Relaxed structures from a DFT study of an O vacancy near the interface of amorphous Al2O3 on amorphous InGa3Zn2O8

They can include metastable forms and reference structures, such as a clean host or a free molecule. Learned potentials proposed many of the starting structures, and made any amorphous part.

A periodic cell (Al52Ga30In10O157Zn20, charge +2), relaxed in r2SCAN:
269
Lattice="11 0 0 0 11 0 0 0 25.3497" pbc="T T T"
Ga 8.339 3.864 0.24
O 7.844 9.363 0.241
O 0.262 9.9 0.295
In 2.505 3.909 0.417
Zn 7.503 0.298 0.686
Zn 3.583 0.686 0.661
O 5.622 7.218 0.814
Ga 5.537 5.245 0.934
Ga 9.565 9.075 0.932
Ga 3.401 7.337 1.013
O 5.787 3.172 1.215
O 8.916 5.42 1.196
O 3.679 5.47 1.181
In 10.935 6.174 1.223
O 1.486 7.711 1.208
O 8.943 2.782 1.649
O 0.364 1.003 1.749
O 2.967 2.303 1.672
Zn 10.898 2.886 1.684
O 3.273 10.146 1.762
Zn 1.44 9.676 1.888
O 6.242 0.307 2.185
O 8.958 10.527 2.16
O 9.839 7.764 2.337
O 0.746 4.479 2.357
Ga 6 2.05 2.603
O 6.011 5.489 2.783
Zn 8.286 6.37 2.81
O 3.905 7.856 2.791
Ga 10.292 0.373 3.1
O 7.252 7.969 3.208
Zn 8.607 3.653 3.277
Ga 5.6 7.268 3.26
Ga 2.773 1.999 3.438
Ga 3.849 9.899 3.471
In 7.265 9.991 3.481
O 0.351 9.814 3.583
O 4.607 2.518 3.849
Zn 4.735 4.549 3.816
O 0.973 6.747 3.947
O 7.201 2.373 4.015
Ga 10.692 8.06 3.954
Ga 1.275 4.852 4.083
O 2.839 0.359 4.171
O 10.007 1.779 4.292
O 8.707 5.174 4.348
Zn 2.83 7.149 4.347
O 5.389 9.863 4.483
O 1.719 2.933 4.6
O 3.118 5.186 4.673
O 8.55 10.627 5.018
O 5.088 7.269 5.138
O 2.911 8.932 5.1
Zn 1.552 10.34 5.088
Ga 8.343 1.475 5.237
Ga 5.555 2.46 5.485
O 5.882 4.293 5.537
O 10.012 7.944 5.64
Zn 10.735 2.981 5.755
O 0.609 4.738 5.876
Ga 4.572 8.878 5.989
O 6.699 1.225 6.283
In 7.809 4.901 6.259
Zn 4.879 5.857 6.34
O 8.858 2.841 6.48
In 2.519 3.793 6.486
Zn 10.81 6.368 6.583
O 0.405 10.23 6.598
In 9.165 9.515 6.711
O 4.12 2.358 6.766
O 4.578 10.393 7.149
O 7.171 9.123 7.364
Ga 6.369 10.759 7.372
O 0.961 2.519 7.489
O 9.257 5.675 7.467
O 1.341 7.174 7.611
Zn 1.039 0.655 7.66
O 3.684 5.088 7.713
O 6.376 6.022 7.656
Ga 0.948 8.885 7.821
O 4.205 7.978 7.867
O 8.939 0.252 8.057
O 6.543 3.507 8.242
Ga 5.081 2.273 8.318
In 8.122 2.156 8.425
O 10.237 8.989 8.619
O 2.179 10.147 8.594
Zn 2.894 6.653 8.704
O 6.152 0.906 8.848
Ga 5.332 4.868 8.822
Ga 3.995 9.6 8.785
In 6.309 7.745 8.867
Ga 0.321 2.877 9.237
Zn 9.206 5.342 9.296
O 9.562 3.36 9.517
O 0.196 0.962 9.651
O 4.477 3.273 9.713
O 1.633 4.014 9.813
Ga 9.575 10.918 9.795
O 8.022 7.117 9.947
O 5.508 9.496 9.864
O 5.005 6.241 9.985
Ga 9.662 7.964 10.054
O 10.481 6.38 10.347
Zn 1.752 0.053 10.364
O 8.248 1.053 10.543
Zn 6.337 0.141 10.674
O 2.412 6.947 10.704
Ga 3.064 3.307 10.822
O 9.808 9.542 11.079
O 2.928 9.807 11.144
In 0.987 5.41 11.322
O 2.401 1.671 11.378
In 9.182 2.605 11.723
Ga 4.328 6.437 11.715
Zn 7.755 6.315 11.793
O 5.288 1.02 12.046
O 0.036 3.546 12.046
O 3.411 4.685 12.035
Ga 2.215 8.354 11.984
O 8.188 4.471 12.084
O 6.011 6.992 12.35
Zn 3.68 0.119 12.474
O 10.294 1.042 12.811
Ga 1.07 1.51 12.776
O 8.466 7.87 12.943
Ga 9.832 9.123 12.929
O 3.502 7.551 13.038
O 0.626 8.331 12.999
Ga 6.163 1.877 13.396
O 0.698 5.656 13.353
O 1.995 10.994 13.434
Ga 6.697 8.278 13.529
O 8.015 2.117 13.584
O 5.976 3.697 13.596
O 6.563 10.081 13.747
Al 7.823 4.108 13.797
Zn 4.108 4.168 13.753
Al 0.184 4.057 13.877
O 1.421 2.763 13.997
Al 0.726 7.09 14.326
O 9.53 4.008 14.549
O 9.725 10.045 14.493
Ga 9.443 0.955 14.6
O 7.504 5.636 14.739
Al 3.771 7.539 14.882
O 4.214 5.727 14.999
O 5.515 1.387 15.101
O 5.782 7.638 15.086
O 3.429 9.348 15.101
Al 2.051 10.484 15.124
O 2.116 6.853 15.314
O 10.338 7.309 15.338
Al 6.481 10.869 15.304
O 3.319 3.455 15.501
Al 5.894 5.808 15.604
Al 8.77 6.522 15.721
O 10.576 1.926 15.848
Al 1.53 2.524 15.798
O 0.846 4.304 15.784
Al 2.551 5.153 15.848
O 8.067 0.409 15.9
O 2.344 0.966 16.013
Al 9.985 9.016 16.016
O 0.739 9.66 16.022
O 8.287 8.245 16.081
Al 4.818 2.72 16.163
Al 9.842 3.578 16.362
O 5.868 4.141 16.44
O 5.784 9.827 16.513
Al 6.631 8.238 16.739
Al 4.121 9.396 16.756
O 8.156 2.887 16.945
O 9.039 5.195 16.895
O 4.096 7.67 16.995
O 6.745 6.39 17.152
Al 7.375 4.437 17.354
Al 8.033 1.23 17.478
O 2.643 5.31 17.593
O 4.391 1.974 17.66
O 1.632 2.596 17.741
O 2.968 10.232 17.661
Al 1.224 9.651 17.76
Al 2.767 1.057 17.913
Al 2.93 6.987 18.139
O 10.257 9.148 18.058
O 10.411 3.493 18.171
O 1.477 7.983 18.226
O 6.61 0.638 18.331
Al 1.29 4.348 18.37
O 9.445 0.836 18.468
Al 0.006 1.826 18.524
O 6.925 8.555 18.465
O 0.985 0.24 18.563
O 0.216 5.745 18.586
Al 9.554 5.077 18.946
Al 7.336 6.851 18.928
Al 10.842 7.452 18.946
O 7.599 4.804 19.072
O 9.086 6.889 19.054
Al 5.217 1.587 19.216
Al 9.535 10.267 19.332
Al 6.46 10.086 19.384
O 4.807 9.374 19.649
O 3.477 0.973 19.669
O 3.539 6.809 19.765
O 6.044 2.938 20.136
O 1.981 4.252 20.078
O 6.044 6.46 20.085
O 0.562 1.921 20.233
O 8.044 10.096 20.225
Al 1.076 0.17 20.465
Al 6.227 4.723 20.531
O 5.791 0.485 20.627
Al 4.987 7.85 20.632
O 2.198 9.762 20.592
O 9.864 4.723 20.67
O 0.266 7.521 20.669
Al 3.873 10.507 20.671
Al 3.024 5.516 20.83
O 10.532 10.332 20.752
Al 1.385 3.041 21.255
O 4.456 4.638 21.417
Al 6.65 1.839 21.487
Al 0.114 5.852 21.531
Al 1.81 8.166 21.53
O 6.325 8.594 21.625
O 1.868 6.26 21.928
O 3.672 8.177 21.891
Al 7.689 9.58 21.891
O 8.331 2.358 21.979
O 7.266 4.896 22.037
Al 8.956 4.225 22.148
O 1.084 0.424 22.264
O 2.765 2.463 22.265
O 0.471 3.98 22.398
O 3.995 10.936 22.487
Al 10.708 10.188 22.578
Al 4.206 3.41 22.673
O 9.18 9.066 22.717
O 9.855 6.044 22.771
O 7.186 0.105 22.86
O 5.698 2.472 22.854
Al 2.558 0.83 23.04
O 0.897 8.842 23.039
Al 8.521 1.363 23.463
Al 6.648 5.77 23.455
O 5.075 6.401 23.539
Al 9.308 7.483 23.547
Al 4.272 7.918 23.498
Al 5.455 10.803 23.527
O 10.025 0.483 23.879
O 9.305 3.783 23.96
Al 0.07 3.978 24.074
O 7.647 7.112 24.062
O 5.439 9.148 24.166
O 4.098 3.498 24.439
O 2.141 0.559 24.697
O 2.942 8.031 24.66
Al 5.752 2.602 24.769
O 6.681 4.575 24.838
Al 1.111 8.396 24.781
O 5.178 0.865 24.914
O 7.582 1.921 24.878
O 0.96 5.175 25.004
O 10.323 7.704 24.997
O 0.541 2.612 25.097
Al 6.63 8.191 25.077
Al 0.432 0.76 25.223

A periodic cell (Al52Ga30In10O157Zn20, charge +2), relaxed in r2SCAN:
269
Lattice="11 0 0 0 11 0 0 0 25.3497" pbc="T T T"
Ga 8.326 3.842 0.237
O 7.801 9.374 0.266
O 0.263 9.904 0.325
In 2.492 3.891 0.406
Zn 7.196 0.243 0.543
Zn 3.587 0.685 0.658
O 5.58 7.181 0.754
Ga 5.527 5.228 0.938
Ga 3.428 7.315 0.993
Ga 9.542 9.12 0.952
O 5.781 3.172 1.204
O 3.666 5.441 1.182
O 8.886 5.42 1.192
In 10.93 6.172 1.239
O 1.497 7.691 1.202
O 2.958 2.296 1.667
O 8.921 2.82 1.705
Zn 10.87 2.89 1.713
O 0.332 1.016 1.808
O 3.271 10.154 1.767
Zn 1.453 9.618 1.906
O 6.185 0.325 2.202
O 9.814 7.77 2.317
O 8.982 10.474 2.274
O 0.702 4.481 2.388
Ga 6.029 2.079 2.61
Zn 8.253 6.461 2.735
O 5.981 5.482 2.797
O 3.907 7.853 2.778
O 7.18 8.004 3.119
Ga 10.334 0.316 3.179
Zn 8.5 3.832 3.226
Ga 5.568 7.251 3.335
Ga 2.754 2.031 3.44
Ga 3.85 9.942 3.476
In 7.232 10.007 3.462
O 0.401 9.756 3.607
O 4.61 2.536 3.827
Zn 4.649 4.569 3.797
O 0.89 6.736 3.906
O 7.25 2.435 3.978
Ga 10.635 8.058 3.951
Ga 1.25 4.844 4.122
O 2.827 0.391 4.179
Zn 2.721 7.202 4.241
O 8.608 5.309 4.346
O 5.366 9.883 4.508
O 1.78 3.028 4.604
O 10.123 1.432 4.667
O 3.105 5.308 4.657
O 2.912 8.931 5.076
Zn 1.588 10.355 5.141
Ga 8.282 1.535 5.248
O 5.184 7.285 5.196
O 8.242 10.644 5.161
Ga 5.438 2.494 5.498
O 5.756 4.297 5.603
O 9.858 7.93 5.599
O 0.673 4.944 5.957
Ga 4.541 8.87 5.998
In 7.63 5.122 6.199
O 6.6 1.339 6.298
Zn 4.634 5.874 6.321
O 8.611 2.958 6.5
O 0.318 10.274 6.532
Zn 10.769 1.136 6.589
In 2.351 3.743 6.574
O 3.978 2.332 6.747
Zn 10.254 3.901 6.675
Zn 10.836 6.599 6.68
In 9.13 9.532 6.689
O 4.565 10.416 7.162
Ga 6.348 10.793 7.27
O 9.317 5.524 7.411
O 0.671 2.596 7.489
O 7.217 9.222 7.518
O 6.254 6.071 7.572
O 3.583 5.062 7.739
O 1.286 7.413 7.677
O 4.181 7.989 7.839
O 9.176 0.504 7.887
Ga 0.938 9.154 7.891
Ga 4.711 1.981 8.329
In 8.001 2.203 8.516
O 10.146 9.109 8.64
O 2.242 10.214 8.62
Zn 2.819 6.667 8.72
O 6.123 0.982 8.796
Ga 5.363 4.838 8.842
Ga 3.959 9.584 8.81
O 7.019 3.982 8.912
In 6.226 7.757 8.869
Ga 0.322 2.69 9.339
Zn 8.749 5.17 9.282
O 4.452 3.203 9.606
O 9.582 3.257 9.556
Ga 9.631 10.853 9.715
O 1.621 3.92 9.797
O 4.886 6.247 9.943
O 7.919 7.116 9.903
O 5.475 9.514 9.864
O 0.145 0.929 9.964
Ga 9.598 7.902 10.009
O 10.265 6.234 10.198
Zn 1.78 0.036 10.323
O 8.217 0.898 10.458
O 2.205 6.884 10.649
Zn 6.366 0.086 10.667
Ga 3.069 3.304 10.815
O 9.772 9.451 11.068
O 2.921 9.74 11.138
In 0.791 5.351 11.211
O 2.463 1.649 11.37
In 9.175 2.505 11.684
Ga 4.397 6.354 11.738
Zn 7.815 6.259 11.789
Ga 2.189 8.268 11.929
O 5.293 0.97 12.02
O 0.041 3.45 12.026
O 3.526 4.63 12.011
O 8.232 4.416 12.083
O 6.06 6.924 12.332
Zn 3.67 0.069 12.438
Ga 1.06 1.484 12.72
O 10.283 0.998 12.834
Ga 9.841 9.077 12.904
O 3.512 7.481 12.973
O 8.493 7.792 12.956
O 0.629 8.287 12.992
O 0.643 5.604 13.279
Ga 6.158 1.834 13.369
O 1.982 10.973 13.405
O 8.009 2.061 13.547
Ga 6.728 8.221 13.518
O 5.989 3.653 13.592
O 6.585 10.024 13.724
Al 0.185 4.002 13.849
Al 7.837 4.048 13.783
Zn 4.115 4.1 13.755
O 1.421 2.712 13.98
Al 0.711 7.02 14.281
O 9.537 3.942 14.545
O 9.721 9.985 14.48
Ga 9.459 0.901 14.595
O 7.513 5.578 14.734
Al 3.766 7.485 14.83
O 4.222 5.679 14.979
O 5.519 1.339 15.08
O 5.786 7.589 15.06
O 3.414 9.295 15.059
Al 2.039 10.445 15.084
O 2.115 6.788 15.252
O 10.35 7.252 15.332
Al 6.491 10.824 15.274
O 3.325 3.406 15.49
Al 5.9 5.76 15.587
Al 8.778 6.474 15.704
Al 1.531 2.475 15.778
O 0.854 4.263 15.762
Al 2.556 5.107 15.83
O 8.07 0.37 15.885
O 10.585 1.876 15.864
O 2.347 0.915 15.998
Al 9.993 8.962 15.993
O 0.74 9.623 16.009
Al 4.828 2.671 16.148
O 8.291 8.193 16.07
Al 9.847 3.534 16.353
O 5.87 4.096 16.432
O 5.781 9.784 16.48
Al 6.628 8.195 16.716
Al 4.113 9.354 16.709
O 8.16 2.846 16.944
O 9.042 5.154 16.89
O 4.091 7.631 16.969
O 6.738 6.349 17.142
Al 7.376 4.398 17.344
Al 8.036 1.188 17.465
O 4.398 1.931 17.647
O 2.64 5.278 17.576
O 2.982 10.187 17.648
O 1.64 2.557 17.725
Al 1.233 9.616 17.741
Al 2.775 1.014 17.894
Al 2.937 6.953 18.124
O 10.262 9.109 18.053
O 10.42 3.462 18.163
O 1.483 7.948 18.216
O 6.612 0.599 18.323
Al 1.287 4.313 18.353
O 6.917 8.523 18.443
O 9.446 0.796 18.46
Al 0.012 1.786 18.495
O 0.991 0.202 18.552
O 0.218 5.716 18.581
Al 9.555 5.049 18.931
Al 7.334 6.821 18.909
Al 10.842 7.425 18.93
O 9.085 6.859 19.041
O 7.596 4.775 19.063
Al 5.221 1.553 19.207
Al 9.534 10.226 19.322
Al 6.46 10.052 19.366
O 3.485 0.938 19.658
O 4.813 9.346 19.658
O 3.545 6.778 19.755
O 6.046 2.913 20.125
O 1.97 4.224 20.069
O 6.054 6.441 20.085
O 0.556 1.891 20.214
O 8.041 10.046 20.214
Al 1.064 0.144 20.454
Al 6.232 4.7 20.517
O 5.805 0.462 20.63
Al 4.987 7.822 20.634
O 2.187 9.739 20.588
O 9.861 4.707 20.664
O 0.258 7.505 20.659
Al 3.86 10.474 20.662
Al 3.017 5.487 20.815
O 10.521 10.308 20.751
Al 1.363 3.018 21.242
O 4.451 4.606 21.4
Al 6.654 1.826 21.474
Al 0.103 5.842 21.517
Al 1.8 8.146 21.525
O 6.313 8.573 21.65
O 1.86 6.233 21.915
O 3.66 8.165 21.881
Al 7.687 9.554 21.885
O 8.333 2.338 21.983
O 7.267 4.872 22.03
Al 8.961 4.204 22.145
O 1.07 0.404 22.257
O 2.747 2.444 22.253
O 0.448 3.941 22.401
O 3.978 10.926 22.483
Al 10.7 10.172 22.578
Al 4.194 3.381 22.652
O 9.174 9.05 22.722
O 5.687 2.44 22.843
O 9.859 6.032 22.773
O 7.193 0.08 22.871
Al 2.537 0.818 23.034
O 0.889 8.826 23.042
Al 6.645 5.759 23.439
Al 8.526 1.349 23.471
O 5.07 6.384 23.488
Al 4.266 7.901 23.484
Al 5.449 10.78 23.484
Al 9.312 7.47 23.555
O 10.026 0.468 23.891
O 9.296 3.773 23.965
Al 0.059 3.961 24.08
O 7.645 7.099 24.066
O 5.427 9.139 24.163
O 4.084 3.457 24.425
O 2.938 8.015 24.649
O 2.137 0.569 24.702
Al 5.757 2.616 24.747
O 6.663 4.558 24.821
Al 1.103 8.384 24.786
O 5.236 0.824 24.924
O 7.578 1.936 24.873
O 0.945 5.161 25.012
O 10.311 7.715 25.01
O 0.517 2.601 25.125
Al 6.617 8.172 25.067
Al 0.424 0.754 25.255

A periodic cell (Al52Ga30In10O157Zn20, charge +2), relaxed in r2SCAN:
269
Lattice="11 0 0 0 11 0 0 0 25.3497" pbc="T T T"
Ga 8.359 3.845 0.245
O 7.872 9.361 0.245
O 0.278 9.905 0.319
In 2.521 3.891 0.412
Zn 7.535 0.299 0.7
Zn 3.6 0.676 0.69
Ga 5.56 5.197 0.929
O 5.778 7.181 0.924
Ga 9.581 9.074 0.951
Ga 3.287 7.298 1.061
O 5.788 3.137 1.211
O 8.897 5.427 1.16
O 3.701 5.469 1.15
In 10.898 6.163 1.179
O 1.438 7.713 1.227
O 2.955 2.301 1.692
O 8.964 2.774 1.653
Zn 10.923 2.9 1.711
O 0.359 1.008 1.788
Zn 1.443 9.701 1.931
O 3.268 10.201 1.875
O 6.246 0.299 2.172
O 8.974 10.523 2.178
O 9.844 7.749 2.34
O 0.716 4.537 2.366
Ga 5.973 2.033 2.622
O 6.018 5.413 2.784
Zn 8.293 6.338 2.808
O 3.888 7.844 2.771
Ga 5.619 7.239 3.053
Ga 10.283 0.381 3.151
Zn 8.628 3.53 3.344
O 7.267 7.95 3.27
Ga 2.743 2.017 3.468
In 7.266 9.982 3.463
O 0.354 9.814 3.624
Ga 3.848 9.962 3.59
O 4.592 2.522 3.859
Zn 4.736 4.542 3.855
O 1.023 6.819 4.048
Ga 10.673 8.061 3.97
O 7.16 2.308 4.063
Ga 1.246 4.91 4.094
O 2.803 0.404 4.271
O 9.91 1.8 4.316
O 8.73 5.128 4.316
Zn 2.902 7.207 4.435
O 5.429 9.96 4.535
O 1.653 2.984 4.562
O 3.109 5.199 4.692
O 5.118 7.201 5.037
O 8.539 10.624 5.011
O 3.095 8.994 5.21
Zn 1.579 10.269 5.16
Ga 8.244 1.431 5.35
Ga 5.54 2.428 5.514
O 5.928 4.256 5.6
O 9.86 7.897 5.599
Zn 10.708 2.946 5.744
O 0.526 4.734 5.876
Ga 4.92 8.798 5.983
In 7.8 5.021 6.202
Zn 4.804 5.81 6.273
O 6.592 1.179 6.402
In 2.446 3.871 6.487
O 8.808 2.795 6.561
Zn 10.731 6.355 6.612
O 0.29 10.217 6.562
O 4.061 2.53 6.68
In 8.93 9.427 6.661
O 6.621 9.156 7.028
O 0.97 2.458 7.454
O 9.164 5.747 7.507
O 1.3 7.169 7.512
Zn 1.077 0.582 7.639
O 6.239 6.082 7.585
O 3.626 5.171 7.698
Ga 0.785 8.841 7.772
Ga 6.341 10.837 7.835
O 4.258 0.098 7.889
O 4.162 8.259 7.908
O 8.442 0.006 8.152
Ga 4.542 1.871 8.311
In 7.991 2.312 8.492
O 10.032 8.861 8.47
Zn 2.845 6.717 8.671
O 1.925 10.039 8.661
Ga 5.324 4.838 8.836
In 6.132 7.775 8.827
O 6.2 1.352 8.989
O 7.02 4.086 9.045
Ga 3.833 9.718 9.058
Ga 0.284 2.823 9.169
Zn 8.648 5.218 9.274
O 4.318 3.239 9.504
O 9.579 3.285 9.547
O 0.059 0.893 9.566
O 5.734 9.758 9.655
O 1.544 4.014 9.79
Ga 9.443 10.875 9.775
O 4.795 6.294 9.942
O 7.792 7.29 9.938
Ga 9.515 7.903 9.952
Zn 1.603 0.001 10.376
O 10.015 6.225 10.426
O 1.99 7.008 10.517
O 8.258 1.013 10.646
Zn 6.401 0.309 10.734
Ga 3.009 3.351 10.757
O 9.878 9.477 10.981
O 3.047 9.775 10.982
In 0.714 5.413 11.194
O 2.364 1.655 11.268
In 9.201 2.598 11.708
Ga 4.523 6.31 11.775
Zn 7.936 6.303 11.765
Ga 2.231 8.271 11.838
O 3.55 4.631 11.994
O 5.274 1.076 12.088
O 0.07 3.488 12.067
O 8.242 4.447 12.125
Zn 3.673 0.162 12.406
O 6.148 6.902 12.37
Ga 1.07 1.56 12.719
O 10.323 1.006 12.791
O 3.556 7.503 12.886
O 8.554 7.868 12.921
Ga 9.905 9.14 12.854
O 0.702 8.363 12.963
O 0.673 5.663 13.267
O 2.009 10.987 13.337
Ga 6.204 1.884 13.432
Ga 6.797 8.251 13.522
O 8.057 2.1 13.61
O 6.021 3.697 13.64
Zn 4.122 4.091 13.745
O 6.617 10.056 13.728
Al 7.873 4.096 13.819
Al 0.239 4.062 13.876
O 1.497 2.762 13.969
Al 0.751 7.084 14.257
O 9.757 10.024 14.448
Ga 9.482 0.933 14.579
O 9.582 4.006 14.562
O 7.553 5.622 14.755
Al 3.808 7.512 14.776
O 4.257 5.707 14.941
O 5.814 7.62 15.047
O 3.449 9.316 15.02
Al 2.069 10.466 15.043
O 5.567 1.364 15.123
O 2.162 6.829 15.213
O 10.388 7.292 15.315
Al 6.534 10.842 15.287
O 3.369 3.437 15.501
Al 5.929 5.791 15.584
O 0.909 4.303 15.74
Al 8.826 6.501 15.716
O 10.62 1.915 15.824
Al 1.581 2.508 15.772
Al 2.599 5.151 15.819
O 8.118 0.373 15.9
O 2.379 0.934 15.959
Al 10.017 9.001 15.971
O 0.772 9.649 15.979
O 8.321 8.222 16.056
Al 4.866 2.705 16.167
Al 9.87 3.553 16.356
O 5.896 4.136 16.448
O 5.81 9.802 16.481
Al 6.66 8.217 16.72
Al 4.14 9.367 16.679
O 8.186 2.871 16.938
O 9.079 5.181 16.904
O 4.125 7.651 16.963
O 6.769 6.381 17.145
Al 7.406 4.43 17.351
Al 8.07 1.21 17.469
O 2.672 5.311 17.567
O 3.012 10.204 17.618
O 4.42 1.955 17.653
O 1.676 2.575 17.709
Al 1.259 9.635 17.717
Al 2.804 1.024 17.887
O 10.295 9.136 18.037
Al 2.975 6.983 18.128
O 10.459 3.476 18.154
O 1.512 7.97 18.201
O 6.642 0.625 18.322
Al 1.333 4.334 18.356
O 6.958 8.549 18.444
O 1.035 0.219 18.539
O 9.484 0.82 18.46
Al 0.052 1.804 18.504
O 0.255 5.729 18.59
Al 9.588 5.067 18.935
Al 7.366 6.845 18.918
Al 10.88 7.444 18.932
O 9.12 6.88 19.041
O 7.627 4.795 19.068
Al 5.244 1.575 19.21
Al 9.565 10.245 19.322
Al 6.491 10.074 19.364
O 3.506 0.946 19.654
O 4.851 9.353 19.676
O 3.567 6.799 19.762
O 6.059 2.933 20.135
O 2.025 4.228 20.066
O 6.079 6.456 20.084
O 0.609 1.899 20.211
O 8.07 10.071 20.219
Al 1.122 0.148 20.451
Al 6.259 4.718 20.53
O 5.819 0.478 20.621
O 2.245 9.739 20.599
O 9.885 4.711 20.663
O 0.297 7.516 20.658
Al 5.019 7.834 20.657
O 10.57 10.32 20.737
Al 3.915 10.5 20.674
Al 3.049 5.505 20.825
Al 1.417 3.02 21.246
O 4.486 4.648 21.437
Al 6.666 1.832 21.488
Al 0.132 5.845 21.517
Al 1.841 8.149 21.535
O 6.351 8.564 21.668
O 1.883 6.237 21.92
O 3.701 8.123 21.924
Al 7.711 9.566 21.89
O 8.349 2.342 21.98
O 7.288 4.889 22.041
Al 8.981 4.212 22.148
O 1.119 0.412 22.253
O 2.797 2.444 22.26
O 0.489 3.947 22.39
O 4.025 10.91 22.495
Al 10.738 10.186 22.568
Al 4.229 3.401 22.675
O 9.21 9.061 22.704
O 9.883 6.036 22.764
O 7.202 0.083 22.867
O 5.719 2.463 22.855
Al 2.587 0.812 23.049
O 0.924 8.839 23.042
Al 8.54 1.342 23.463
Al 6.672 5.752 23.471
Al 9.33 7.478 23.533
Al 4.282 7.895 23.545
Al 5.477 10.767 23.548
O 5.105 6.391 23.65
O 10.054 0.475 23.875
O 9.326 3.771 23.959
Al 0.093 3.957 24.068
O 7.677 7.099 24.057
O 5.452 9.119 24.215
O 4.113 3.481 24.44
O 2.158 0.549 24.709
O 2.943 8.026 24.701
Al 5.77 2.578 24.768
O 6.699 4.535 24.833
Al 1.109 8.411 24.791
O 5.178 0.849 24.912
O 7.602 1.901 24.877
O 0.98 5.163 24.994
O 10.334 7.713 24.987
O 0.557 2.605 25.116
Al 6.672 8.163 25.099
Al 0.448 0.758 25.246
